Relaxed structures from a DFT study of Pt (Fm-3m); in tension along [110]

They can include metastable forms, forms that only their symmetry keeps from distorting, and reference structures, such as a clean host or a free molecule. Many lattices were held, and may come from another functional.

The crystal (Pt), relaxed in r2SCAN with its tensile strain held at 1% and its other strains free:
{"group": "Immm", "cell": {"a": 2.776, "b": 2.814, "c": 3.92}, "sites": [["Pt", "2a", 0, 0, 0]]}

The crystal (Pt), relaxed in r2SCAN with its tensile strain held at 2.5% and its other strains free:
{"group": "Immm", "cell": {"a": 2.766, "b": 2.855, "c": 3.883}, "sites": [["Pt", "2a", 0, 0, 0]]}

The crystal (Pt), relaxed in r2SCAN with its tensile strain held at 5% and its other strains free:
{"group": "Immm", "cell": {"a": 2.754, "b": 2.925, "c": 3.813}, "sites": [["Pt", "2a", 0, 0, 0]]}

The crystal (Pt), relaxed in r2SCAN with its tensile strain held at 1.75% and its other strains free:
{"group": "Immm", "cell": {"a": 2.771, "b": 2.835, "c": 3.902}, "sites": [["Pt", "2a", 0, 0, 0]]}

The crystal (Pt), relaxed in r2SCAN with its tensile strain held at 2.13% and its other strains free:
{"group": "Immm", "cell": {"a": 2.768, "b": 2.845, "c": 3.893}, "sites": [["Pt", "2a", 0, 0, 0]]}

The crystal (Pt), relaxed in r2SCAN with its tensile strain held at 3.75% and its other strains free:
{"group": "Immm", "cell": {"a": 2.758, "b": 2.89, "c": 3.85}, "sites": [["Pt", "2a", 0, 0, 0]]}

The crystal (Pt), relaxed in r2SCAN with its tensile strain held at 3% and its other strains free:
{"group": "Immm", "cell": {"a": 2.762, "b": 2.869, "c": 3.871}, "sites": [["Pt", "2a", 0, 0, 0]]}

The crystal (Pt), relaxed in PBEsol with its tensile strain held at 1% and its other strains free:
{"group": "Immm", "cell": {"a": 2.763, "b": 2.798, "c": 3.897}, "sites": [["Pt", "2a", 0, 0, 0]]}

The crystal (Pt), relaxed in PBEsol with its tensile strain held at 2.5% and its other strains free:
{"group": "Immm", "cell": {"a": 2.753, "b": 2.84, "c": 3.862}, "sites": [["Pt", "2a", 0, 0, 0]]}

The crystal (Pt), relaxed in PBEsol with its tensile strain held at 5% and its other strains free:
{"group": "Immm", "cell": {"a": 2.741, "b": 2.909, "c": 3.793}, "sites": [["Pt", "2a", 0, 0, 0]]}

The crystal (Pt), relaxed in PBEsol with its tensile strain held at 7.5% and its other strains free:
{"group": "Immm", "cell": {"a": 2.734, "b": 2.978, "c": 3.717}, "sites": [["Pt", "2a", 0, 0, 0]]}

The crystal (Pt), relaxed in PBEsol with its tensile strain held at 3.12% and its other strains free:
{"group": "Immm", "cell": {"a": 2.749, "b": 2.857, "c": 3.846}, "sites": [["Pt", "2a", 0, 0, 0]]}

The crystal (Pt), relaxed in PBEsol with its tensile strain held at 4.37% and its other strains free:
{"group": "Immm", "cell": {"a": 2.743, "b": 2.891, "c": 3.811}, "sites": [["Pt", "2a", 0, 0, 0]]}

The crystal (Pt), relaxed in PBEsol with its tensile strain held at 3.75% and its other strains free:
{"group": "Immm", "cell": {"a": 2.746, "b": 2.874, "c": 3.829}, "sites": [["Pt", "2a", 0, 0, 0]]}

The crystal (Pt), relaxed in RPBE with its tensile strain held at 1% and its other strains free:
{"group": "Immm", "cell": {"a": 2.815, "b": 2.851, "c": 3.971}, "sites": [["Pt", "2a", 0, 0, 0]]}

The crystal (Pt), relaxed in RPBE with its tensile strain held at 2.5% and its other strains free:
{"group": "Immm", "cell": {"a": 2.805, "b": 2.894, "c": 3.935}, "sites": [["Pt", "2a", 0, 0, 0]]}

The crystal (Pt), relaxed in RPBE with its tensile strain held at 5% and its other strains free:
{"group": "Immm", "cell": {"a": 2.793, "b": 2.964, "c": 3.865}, "sites": [["Pt", "2a", 0, 0, 0]]}

The crystal (Pt), relaxed in RPBE with its tensile strain held at 7.5% and its other strains free:
{"group": "Immm", "cell": {"a": 2.786, "b": 3.035, "c": 3.787}, "sites": [["Pt", "2a", 0, 0, 0]]}

The crystal (Pt), relaxed in RPBE with its tensile strain held at 1.75% and its other strains free:
{"group": "Immm", "cell": {"a": 2.809, "b": 2.873, "c": 3.954}, "sites": [["Pt", "2a", 0, 0, 0]]}

The crystal (Pt), relaxed in RPBE with its tensile strain held at 2.13% and its other strains free:
{"group": "Immm", "cell": {"a": 2.807, "b": 2.883, "c": 3.945}, "sites": [["Pt", "2a", 0, 0, 0]]}

The crystal (Pt), relaxed in RPBE with its tensile strain held at 3.75% and its other strains free:
{"group": "Immm", "cell": {"a": 2.798, "b": 2.929, "c": 3.902}, "sites": [["Pt", "2a", 0, 0, 0]]}

The crystal (Pt), relaxed in RPBE with its tensile strain held at 3.12% and its other strains free:
{"group": "Immm", "cell": {"a": 2.8, "b": 2.911, "c": 3.92}, "sites": [["Pt", "2a", 0, 0, 0]]}

The crystal (Pt), relaxed in RPBE with its tensile strain held at 3.4% and its other strains free:
{"group": "Immm", "cell": {"a": 2.799, "b": 2.919, "c": 3.912}, "sites": [["Pt", "2a", 0, 0, 0]]}
